Relaxed crystal structures

AgScSe2 (P-3m1), relaxed in HSE06:
{"group": "P-3m1", "cell": {"a": 3.897, "c": 6.673}, "sites": [["Ag", "1a", 0, 0, 0], ["Sc", "1b", 0, 0, 0.5], ["Se", "2d", "1/3", "2/3", 0.2712]]}

KAgSe (P4/nmm), relaxed in HSE06:
{"group": "P4/nmm", "origin": 2, "cell": {"a": 4.543, "c": 7.693}, "sites": [["K", "2c", 0.25, 0.25, 0.339], ["Ag", "2a", 0.75, 0.25, 0], ["Se", "2c", 0.25, 0.25, 0.7849]]}

BaYAgSe3 (Cmcm), relaxed in HSE06:
{"group": "Cmcm", "cell": {"a": 4.271, "b": 14.214, "c": 10.745}, "sites": [["Ag", "4c", 0, 0.4699, 0.25], ["Ba", "4c", 0, 0.7505, 0.25], ["Y", "4a", 0, 0, 0], ["Se", "4c", 0, 0.0794, 0.25], ["Se", "8f", 0, 0.3647, 0.0503]]}

NaBaYSe3 (Cmcm), relaxed in HSE06:
{"group": "Cmcm", "cell": {"a": 4.39, "b": 14.266, "c": 10.824}, "sites": [["Na", "4c", 0, 0.4737, 0.25], ["Ba", "4c", 0, 0.746, 0.25], ["Y", "4a", 0, 0, 0], ["Se", "4c", 0, 0.0789, 0.25], ["Se", "8f", 0, 0.3667, 0.0461]]}

AgAlSe2 (I-42d), relaxed in HSE06:
{"group": "I-42d", "cell": {"a": 6.011, "c": 10.982}, "sites": [["Ag", "4a", 0, 0, 0], ["Al", "4b", 0, 0, 0.5], ["Se", "8d", 0.2887, 0.25, 0.125]]}

TbAgSe2 (I41md), relaxed in HSE06:
{"group": "I4_1md", "cell": {"a": 5.678, "c": 12.449}, "sites": [["Ag", "4a", 0, 0, 0], ["Tb", "4a", 0, 0, 0.4613], ["Se", "4a", 0, 0, 0.2282], ["Se", "4a", 0, 0, 0.6905]]}

TlAgSe (Pnma), relaxed in HSE06:
{"group": "Pnma", "cell": {"a": 8.467, "b": 4.664, "c": 7.618}, "sites": [["Tl", "4c", -0.0058, 0.25, 0.1812], ["Ag", "4c", 0.3285, 0.25, 0.9157], ["Se", "4c", 0.1826, 0.25, 0.6031]]}

CsAg3Se2 (C2/m), relaxed in HSE06:
{"group": "C2/m", "cell": {"a": 16.924, "b": 4.479, "c": 9.288, "beta": 112.92}, "sites": [["Cs", "4i", 0.1355, 0, 0.0466], ["Ag", "4i", 0.059, 0, 0.4025], ["Ag", "4i", 0.3119, 0, 0.5639], ["Ag", "4i", 0.4076, 0, 0.3605], ["Se", "4i", 0.1947, 0, 0.6828], ["Se", "4i", 0.4788, 0, 0.7662]]}

BaYAuSe3 (Cmcm), relaxed in HSE06:
{"group": "Cmcm", "cell": {"a": 4.233, "b": 14.204, "c": 10.727}, "sites": [["Au", "4c", 0, 0.4654, 0.25], ["Ba", "4c", 0, 0.7523, 0.25], ["Y", "4a", 0, 0, 0], ["Se", "4c", 0, 0.0792, 0.25], ["Se", "8f", 0, 0.3635, 0.05]]}
